Relaxed structures: P63/mmc Tl(10-10) on P63/mmc Mg3BN3(10-10)

3 cells of Tl(10-10) on 1 of Mg3BN3(10-10), with [1-210] along [1-210]; the film is strained by +0.6% and −3.7% in the plane and +2.7% along its normal. The learned potential PET-MAD placed the film on the substrate, for up to three pairs of terminations. DFT then relaxed up to 6 Å on each side of the interface, with the rest of the substrate held and the rest of the film rigid, and the same atoms of each slab alone.

The interface (B12Mg36N36Tl24), relaxed in r2SCAN+rVV10:
108
Lattice="3.5211 0 0 0 15.99 0 0 0 43.2" pbc="T T F"
Mg 3.517 2.034 6.945
N 3.517 3.999 6.947
Mg 3.52 5.965 6.954
N 1.758 1.241 7.737
N 1.761 6.767 7.738
B 1.76 8.129 7.804
B 1.76 15.868 7.808
Mg 1.758 3.993 7.875
N 1.76 9.441 7.953
Mg 1.76 11.977 8.018
N 1.761 14.557 7.955
Mg 0 9.927 8.888
N 3.52 11.991 8.865
Mg 0 14.053 8.878
Mg 1.759 1.943 9.847
Mg 1.761 6.052 9.846
N 1.76 3.998 9.897
N 0.001 1.329 10.879
Mg 0 3.997 10.904
N 0.001 6.664 10.879
B 3.52 8.004 10.909
N 0.001 9.34 10.939
Mg 0.001 11.994 10.92
N 0 14.641 10.935
B 3.52 15.978 10.907
Mg 1.761 9.959 11.918
N 1.761 11.992 11.918
Mg 1.761 14.026 11.918
Mg 0 1.964 12.934
N 0 3.997 12.934
Mg 0 6.031 12.934
B 1.761 0 13.951
N 1.761 1.339 13.951
Mg 1.761 3.997 13.951
N 1.761 6.655 13.951
B 1.761 7.995 13.951
N 1.761 9.334 13.951
Mg 1.761 11.992 13.951
N 1.761 14.65 13.951
Mg 0 9.959 14.967
N 0 11.992 14.967
Mg 0 14.026 14.967
Mg 1.761 1.964 15.983
N 1.761 3.997 15.983
Mg 1.761 6.031 15.983
B 0 0 17
N 0 1.339 17
Mg 0 3.997 17
N 0 6.655 17
B 0 7.995 17
N 0 9.334 17
Mg 0 11.992 17
N 0 14.65 17
Mg 1.761 9.959 18.016
N 1.761 11.992 18.016
Mg 1.761 14.026 18.016
Mg 0.002 1.952 19.016
Mg 0.003 6.025 19.025
N 0.002 3.992 19.058
N 1.763 1.426 20.044
N 1.763 6.721 19.97
B 1.762 8.056 20.02
Mg 1.761 11.926 20.048
N 1.761 14.733 20.045
B 1.762 0.086 20.053
Mg 1.763 3.864 20.079
N 1.761 9.396 20.071
Mg 0 14.054 21.018
Mg 0 9.954 21.121
N 0 11.999 21.067
Mg 1.766 6.077 21.947
Mg 1.765 1.944 22.174
N 1.766 4.012 22.171
N 0.005 1.166 22.933
N 0.005 6.539 22.934
Mg 0.005 4.297 23.098
B 0.003 7.861 23.069
N 0.002 9.212 23.124
Mg 0 12.165 23.077
B 0.003 15.842 23.064
N 0.001 14.486 23.156
Mg 1.762 9.925 24.011
N 1.76 11.958 24.087
Mg 1.762 14.024 24.215
Tl 1.793 1.265 25.648
Tl 1.792 6.497 25.761
Tl 1.691 11.867 26.43
Tl 0.065 3.864 26.748
Tl 3.515 9.087 26.982
Tl 3.518 14.68 27.033
Tl 3.51 1.319 28.875
Tl 3.509 6.482 28.909
Tl 3.392 11.902 29.195
Tl 1.797 3.894 29.957
Tl 1.761 9.137 30.019
Tl 1.75 14.664 30.042
Tl 1.303 1.241 32.108
Tl 1.303 6.571 32.108
Tl 1.303 11.901 32.108
Tl 3.076 3.905 33.163
Tl 3.076 9.235 33.163
Tl 3.076 14.565 33.163
Tl 3.063 1.239 35.204
Tl 3.063 6.569 35.204
Tl 3.063 11.899 35.204
Tl 1.308 3.903 36.254
Tl 1.308 9.233 36.254
Tl 1.308 14.562 36.254

The strained slab of P63/mmc Tl(10-10) alone (Tl24), relaxed in r2SCAN+rVV10:
24
Lattice="3.5211 0 0 0 15.99 0 0 0 24" pbc="T T F"
Tl 0.311 1.238 6.923
Tl 0.305 6.569 6.919
Tl 0.312 11.901 6.923
Tl 2.019 3.905 7.88
Tl 2.022 9.236 7.879
Tl 2.023 14.564 7.884
Tl 2.238 1.24 9.953
Tl 2.24 6.57 9.952
Tl 2.246 11.9 9.956
Tl 0.378 3.905 10.953
Tl 0.377 9.234 10.953
Tl 0.377 14.566 10.954
Tl 1.274 1.238 13.052
Tl 1.274 6.568 13.052
Tl 1.274 11.899 13.052
Tl 3.047 3.902 14.108
Tl 3.047 9.232 14.108
Tl 3.047 14.562 14.108
Tl 3.034 1.237 16.149
Tl 3.034 6.567 16.149
Tl 3.034 11.897 16.149
Tl 1.279 3.9 17.198
Tl 1.279 9.23 17.198
Tl 1.279 14.56 17.198
